Relaxed structures from a DFT study of cyclo[CH2CH2CH2CH2CH] adsorbed on Ni/Si-terminated NiSi(010) (axes b < a < c)

They can include metastable forms and reference structures, such as a clean host or a free molecule. Learned potentials proposed many of the starting structures, and made any amorphous part.

A slab (C5H9Ni40Si40), relaxed in rev-vdW-DF2 with the first 32 atoms held:
94
Lattice="11.2008 0 0 -5.6004 10.3126 0 0 0 25" pbc="T T F"
Ni 1.742 0.04 6
Ni 7.342 0.04 6
Si -0.473 0.931 6
Si 5.128 0.931 6
Ni 1.058 2.618 6
Ni 6.659 2.618 6
Si 3.273 3.509 6
Si 8.873 3.509 6
Ni 1.742 5.196 6
Ni 7.343 5.196 6
Si -0.473 6.087 6
Si 5.128 6.087 6
Ni 1.058 7.774 6
Ni 6.659 7.774 6
Si -2.328 8.666 6
Si 3.273 8.666 6
Si 2.328 1.647 7.682
Si 7.928 1.647 7.682
Ni -1.058 2.538 7.682
Ni 4.542 2.538 7.682
Si 0.473 4.225 7.682
Si 6.073 4.225 7.682
Ni -1.742 5.117 7.682
Ni 3.858 5.117 7.682
Si -3.273 6.803 7.682
Si 2.328 6.803 7.682
Ni -1.058 7.695 7.682
Ni 4.542 7.695 7.682
Si 0.473 9.382 7.682
Si 6.073 9.382 7.682
Ni -1.742 10.273 7.682
Ni 3.858 10.273 7.682
Ni 1.74 0.05 9.349
Ni 7.362 0.043 9.34
Si -0.463 0.932 9.34
Si 5.15 0.943 9.338
Ni 1.055 2.627 9.348
Si 8.851 3.514 9.344
Si -0.438 6.096 9.329
Si -2.342 8.682 9.331
Ni 6.652 2.638 9.365
Si 3.27 3.522 9.357
Ni 1.755 5.206 9.366
Ni 7.323 5.208 9.395
Si 5.111 6.106 9.373
Ni 1.078 7.789 9.355
Ni 6.645 7.786 9.359
Si 3.291 8.649 9.38
Si 2.322 1.625 11.029
Si 7.936 1.628 11.031
Ni -1.081 2.524 11.003
Ni 4.515 2.537 11.032
Si 0.436 4.212 11.02
Ni -1.717 5.129 10.976
Si -3.214 6.844 11.001
Ni -1.047 7.719 10.967
Si 0.479 9.4 11.021
Si 6.056 9.366 11.04
Ni -1.714 10.286 10.992
Ni 3.87 10.272 11.014
Si 6.022 4.233 11.072
Ni 3.868 5.129 11.074
Si 2.324 6.803 11.071
Ni 4.52 7.678 11.139
Ni 7.391 5.263 12.475
Ni 1.755 0.048 12.565
Ni 7.32 0.089 12.597
Ni 1.014 2.625 12.56
Ni 6.666 2.648 12.558
Si 3.106 3.483 12.597
Si 8.795 3.499 12.626
Ni 1.674 5.223 12.562
Si -0.439 6.09 12.647
Ni 1.023 7.834 12.584
Ni 6.752 7.831 12.561
Si -0.402 0.874 12.671
Si 5.185 0.913 12.669
Si -2.31 8.664 12.681
Si 3.165 8.685 12.687
Si 5.233 6.096 12.77
H 5.346 3.857 14.639
C 4.65 5.984 14.593
H 3.549 6.054 14.605
H 6.07 7.685 14.744
C 5.13 4.698 15.322
H 7.237 5.207 15.412
C 5.3 7.171 15.371
H 4.565 7.948 15.629
H 4.348 4.35 16.019
C 6.373 5.142 16.101
C 5.996 6.543 16.589
H 6.645 4.448 16.909
H 6.856 7.134 16.936
H 5.284 6.465 17.428

A slab (C5H9Ni40Si40), relaxed in rev-vdW-DF2 with the first 32 atoms held:
94
Lattice="11.2008 0 0 -5.6004 10.3126 0 0 0 25" pbc="T T F"
Ni 1.742 0.04 6
Ni 7.342 0.04 6
Si -0.473 0.931 6
Si 5.128 0.931 6
Ni 1.058 2.618 6
Ni 6.659 2.618 6
Si 3.273 3.509 6
Si 8.873 3.509 6
Ni 1.742 5.196 6
Ni 7.343 5.196 6
Si -0.473 6.087 6
Si 5.128 6.087 6
Ni 1.058 7.774 6
Ni 6.659 7.774 6
Si -2.328 8.666 6
Si 3.273 8.666 6
Si 2.328 1.647 7.682
Si 7.928 1.647 7.682
Ni -1.058 2.538 7.682
Ni 4.542 2.538 7.682
Si 0.473 4.225 7.682
Si 6.073 4.225 7.682
Ni -1.742 5.117 7.682
Ni 3.858 5.117 7.682
Si -3.273 6.803 7.682
Si 2.328 6.803 7.682
Ni -1.058 7.695 7.682
Ni 4.542 7.695 7.682
Si 0.473 9.382 7.682
Si 6.073 9.382 7.682
Ni -1.742 10.273 7.682
Ni 3.858 10.273 7.682
Si -0.456 0.948 9.33
Ni 1.065 2.633 9.348
Ni 6.642 2.624 9.342
Si 3.268 3.51 9.343
Si 8.853 3.52 9.337
Ni 1.75 5.202 9.345
Si 5.153 6.093 9.344
Si 3.242 8.673 9.331
Ni 1.758 0.046 9.36
Ni 7.326 0.05 9.357
Si 5.113 0.916 9.379
Ni 7.352 5.213 9.365
Si -0.467 6.103 9.356
Ni 1.048 7.788 9.366
Ni 6.681 7.791 9.394
Si -2.308 8.681 9.373
Si 2.344 1.634 11.04
Si 7.92 1.666 11.025
Ni 4.532 2.536 11.02
Ni -1.086 2.55 10.989
Si 0.477 4.206 11.025
Si 6.067 4.205 11.029
Ni -1.715 5.117 11.028
Ni 3.882 5.106 11.004
Si 2.361 6.788 11.022
Ni 4.517 7.703 10.979
Si 6.011 9.422 11
Ni 3.846 10.3 10.97
Si -3.223 6.813 11.075
Ni -1.069 7.703 11.078
Si 0.474 9.376 11.069
Ni -1.721 10.259 11.134
Ni 6.609 7.846 12.479
Ni 1.649 0.096 12.554
Ni 7.374 0.093 12.583
Ni 1.044 2.632 12.561
Ni 6.68 2.669 12.599
Ni 1.783 5.2 12.562
Ni 7.335 5.224 12.561
Si -0.313 6.058 12.603
Si 5.207 6.079 12.619
Ni 1.123 7.798 12.563
Si -0.489 0.934 12.677
Si 5.236 0.951 12.676
Si 3.199 3.45 12.68
Si 8.816 3.489 12.672
Si 3.235 8.662 12.651
Si -2.433 8.677 12.776
H -2.562 6.435 14.646
C -1.861 8.561 14.604
H -0.76 8.615 14.623
H -3.236 10.302 14.733
C -2.367 7.283 15.329
H 6.731 7.813 15.342
C -2.504 9.756 15.377
H 3.846 0.194 15.671
H -1.609 6.939 16.054
C -3.632 7.738 16.063
C -3.257 9.135 16.566
H 7.259 7.046 16.859
H -4.124 9.737 16.877
H -2.583 9.048 17.434

A slab (C5H9Ni40Si40), relaxed in rev-vdW-DF2 with the first 32 atoms held:
94
Lattice="11.2008 0 0 -5.6004 10.3126 0 0 0 25" pbc="T T F"
Ni 1.742 0.04 6
Ni 7.342 0.04 6
Si -0.473 0.931 6
Si 5.128 0.931 6
Ni 1.058 2.618 6
Ni 6.659 2.618 6
Si 3.273 3.509 6
Si 8.873 3.509 6
Ni 1.742 5.196 6
Ni 7.343 5.196 6
Si -0.473 6.087 6
Si 5.128 6.087 6
Ni 1.058 7.774 6
Ni 6.659 7.774 6
Si -2.328 8.666 6
Si 3.273 8.666 6
Si 2.328 1.647 7.682
Si 7.928 1.647 7.682
Ni -1.058 2.538 7.682
Ni 4.542 2.538 7.682
Si 0.473 4.225 7.682
Si 6.073 4.225 7.682
Ni -1.742 5.117 7.682
Ni 3.858 5.117 7.682
Si -3.273 6.803 7.682
Si 2.328 6.803 7.682
Ni -1.058 7.695 7.682
Ni 4.542 7.695 7.682
Si 0.473 9.382 7.682
Si 6.073 9.382 7.682
Ni -1.742 10.273 7.682
Ni 3.858 10.273 7.682
Ni 7.361 0.043 9.341
Ni 1.74 0.05 9.348
Si -0.463 0.932 9.34
Si 5.148 0.943 9.341
Ni 1.057 2.627 9.349
Si 8.849 3.512 9.343
Si -0.436 6.098 9.327
Si -2.34 8.684 9.331
Ni 6.651 2.637 9.365
Si 3.273 3.522 9.359
Ni 1.756 5.207 9.367
Ni 7.323 5.207 9.394
Si 5.111 6.105 9.373
Ni 1.078 7.79 9.355
Ni 6.645 7.786 9.36
Si 3.291 8.649 9.38
Si 2.321 1.62 11.031
Si 7.935 1.63 11.033
Ni -1.08 2.523 11.001
Ni 4.516 2.538 11.039
Si 0.434 4.213 11.018
Ni -1.716 5.129 10.968
Si -3.211 6.844 10.996
Ni -1.046 7.721 10.967
Si 0.482 9.401 11.024
Si 6.052 9.368 11.037
Ni -1.712 10.286 10.999
Ni 3.868 10.272 11.013
Si 6.025 4.232 11.072
Ni 3.871 5.13 11.075
Si 2.326 6.806 11.072
Ni 4.519 7.676 11.141
Ni 7.401 5.262 12.47
Ni 6.747 7.828 12.549
Ni 1.75 0.045 12.566
Ni 7.326 0.089 12.6
Ni 1.008 2.624 12.557
Ni 6.674 2.654 12.567
Si 3.096 3.487 12.588
Si 8.806 3.501 12.63
Ni 1.669 5.227 12.559
Si -0.445 6.092 12.645
Ni 1.024 7.834 12.585
Si -0.408 0.871 12.674
Si 5.193 0.917 12.67
Si -2.318 8.658 12.68
Si 3.171 8.683 12.696
Si 5.242 6.087 12.774
C 4.673 5.934 14.597
H 3.586 6.128 14.623
H 5.745 4.006 14.684
H 5.989 7.743 14.817
H 4.102 3.924 15.344
C 4.992 4.569 15.27
C 5.44 7.004 15.439
H 7.303 5.941 15.768
H 4.724 7.588 16.042
C 6.391 6.201 16.335
C 5.597 4.927 16.636
H 6.213 4.115 17.05
H 6.702 6.755 17.232
H 4.796 5.147 17.362

A slab (C5H9Ni40Si40), relaxed in rev-vdW-DF2 with the first 32 atoms held:
94
Lattice="11.2008 0 0 -5.6004 10.3126 0 0 0 25" pbc="T T F"
Ni 1.742 0.04 6
Ni 7.342 0.04 6
Si -0.473 0.931 6
Si 5.128 0.931 6
Ni 1.058 2.618 6
Ni 6.659 2.618 6
Si 3.273 3.509 6
Si 8.873 3.509 6
Ni 1.742 5.196 6
Ni 7.343 5.196 6
Si -0.473 6.087 6
Si 5.128 6.087 6
Ni 1.058 7.774 6
Ni 6.659 7.774 6
Si -2.328 8.666 6
Si 3.273 8.666 6
Si 2.328 1.647 7.682
Si 7.928 1.647 7.682
Ni -1.058 2.538 7.682
Ni 4.542 2.538 7.682
Si 0.473 4.225 7.682
Si 6.073 4.225 7.682
Ni -1.742 5.117 7.682
Ni 3.858 5.117 7.682
Si -3.273 6.803 7.682
Si 2.328 6.803 7.682
Ni -1.058 7.695 7.682
Ni 4.542 7.695 7.682
Si 0.473 9.382 7.682
Si 6.073 9.382 7.682
Ni -1.742 10.273 7.682
Ni 3.858 10.273 7.682
Ni 7.363 0.043 9.34
Ni 1.74 0.05 9.35
Si -0.462 0.932 9.34
Si 5.151 0.944 9.337
Ni 1.056 2.628 9.347
Si 8.851 3.515 9.344
Si -0.438 6.096 9.328
Si -2.342 8.682 9.331
Ni 6.652 2.638 9.366
Si 3.271 3.523 9.357
Ni 1.755 5.207 9.366
Ni 7.323 5.208 9.394
Si 5.11 6.106 9.373
Ni 1.078 7.789 9.355
Ni 6.645 7.786 9.359
Si 3.291 8.649 9.38
Si 2.324 1.628 11.029
Si 7.937 1.627 11.03
Ni -1.079 2.524 11.002
Ni 4.515 2.538 11.032
Si 0.439 4.212 11.021
Ni -1.716 5.129 10.976
Si -3.213 6.844 11.001
Ni -1.046 7.719 10.965
Si 0.48 9.4 11.021
Si 6.057 9.365 11.041
Ni -1.713 10.287 10.991
Ni 3.871 10.272 11.015
Si 6.023 4.234 11.072
Ni 3.869 5.13 11.076
Si 2.323 6.803 11.072
Ni 4.521 7.679 11.139
Ni 7.393 5.262 12.474
Ni 1.758 0.049 12.563
Ni 7.32 0.089 12.597
Ni 1.016 2.627 12.561
Ni 6.667 2.648 12.557
Si 3.11 3.484 12.603
Si 8.796 3.497 12.624
Ni 1.675 5.223 12.563
Si -0.438 6.089 12.647
Ni 1.022 7.834 12.585
Ni 6.756 7.832 12.561
Si -0.4 0.876 12.67
Si 5.185 0.914 12.669
Si -2.306 8.665 12.679
Si 3.164 8.684 12.687
Si 5.235 6.096 12.768
C 4.682 6.002 14.602
H 3.582 6.065 14.637
H 5.358 3.869 14.663
H 6.061 7.746 14.676
C 5.194 4.731 15.335
H 7.3 5.241 15.276
C 5.347 7.203 15.347
H 4.609 7.959 15.655
C 6.484 5.185 16.023
H 4.453 4.412 16.088
C 6.138 6.593 16.516
H 6.812 4.503 16.82
H 7.02 7.192 16.787
H 5.494 6.525 17.409

A slab (C5H9Ni40Si40), relaxed in rev-vdW-DF2 with the first 32 atoms held:
94
Lattice="11.2008 0 0 -5.6004 10.3126 0 0 0 25" pbc="T T F"
Ni 1.742 0.04 6
Ni 7.342 0.04 6
Si -0.473 0.931 6
Si 5.128 0.931 6
Ni 1.058 2.618 6
Ni 6.659 2.618 6
Si 3.273 3.509 6
Si 8.873 3.509 6
Ni 1.742 5.196 6
Ni 7.343 5.196 6
Si -0.473 6.087 6
Si 5.128 6.087 6
Ni 1.058 7.774 6
Ni 6.659 7.774 6
Si -2.328 8.666 6
Si 3.273 8.666 6
Si 2.328 1.647 7.682
Si 7.928 1.647 7.682
Ni -1.058 2.538 7.682
Ni 4.542 2.538 7.682
Si 0.473 4.225 7.682
Si 6.073 4.225 7.682
Ni -1.742 5.117 7.682
Ni 3.858 5.117 7.682
Si -3.273 6.803 7.682
Si 2.328 6.803 7.682
Ni -1.058 7.695 7.682
Ni 4.542 7.695 7.682
Si 0.473 9.382 7.682
Si 6.073 9.382 7.682
Ni -1.742 10.273 7.682
Ni 3.858 10.273 7.682
Ni 7.362 0.043 9.34
Ni 1.74 0.05 9.349
Si -0.462 0.932 9.34
Si 5.15 0.944 9.338
Ni 1.056 2.628 9.347
Si 8.851 3.515 9.344
Si -0.438 6.096 9.329
Si -2.342 8.682 9.331
Ni 6.652 2.638 9.366
Si 3.271 3.523 9.357
Ni 1.755 5.207 9.366
Ni 7.323 5.208 9.395
Si 5.11 6.106 9.373
Ni 1.078 7.789 9.355
Ni 6.645 7.786 9.359
Si 3.291 8.649 9.38
Si 2.323 1.627 11.029
Si 7.936 1.627 11.03
Ni -1.079 2.524 11.002
Ni 4.515 2.537 11.032
Si 0.438 4.212 11.021
Ni -1.716 5.129 10.976
Si -3.214 6.844 11.002
Ni -1.046 7.719 10.966
Si 0.479 9.4 11.021
Si 6.057 9.365 11.041
Ni -1.714 10.287 10.991
Ni 3.871 10.272 11.015
Si 6.022 4.234 11.072
Ni 3.869 5.13 11.076
Si 2.323 6.803 11.072
Ni 4.52 7.678 11.14
Ni 7.392 5.262 12.475
Ni 1.757 0.049 12.563
Ni 7.32 0.089 12.597
Ni 1.016 2.626 12.561
Ni 6.667 2.648 12.557
Si 3.109 3.484 12.602
Si 8.795 3.497 12.625
Ni 1.675 5.223 12.563
Si -0.439 6.089 12.647
Ni 1.022 7.834 12.585
Ni 6.754 7.831 12.562
Si -0.401 0.875 12.67
Si 5.185 0.913 12.669
Si -2.307 8.664 12.68
Si 3.164 8.684 12.687
Si 5.234 6.095 12.77
C 4.671 5.996 14.601
H 3.571 6.06 14.629
H 5.349 3.864 14.662
H 6.054 7.735 14.693
C 5.175 4.723 15.335
H 7.282 5.232 15.306
C 5.331 7.195 15.355
H 4.591 7.953 15.654
C 6.457 5.175 16.041
H 4.426 4.4 16.078
C 6.105 6.581 16.534
H 6.774 4.49 16.841
H 6.983 7.179 16.818
H 5.448 6.512 17.418
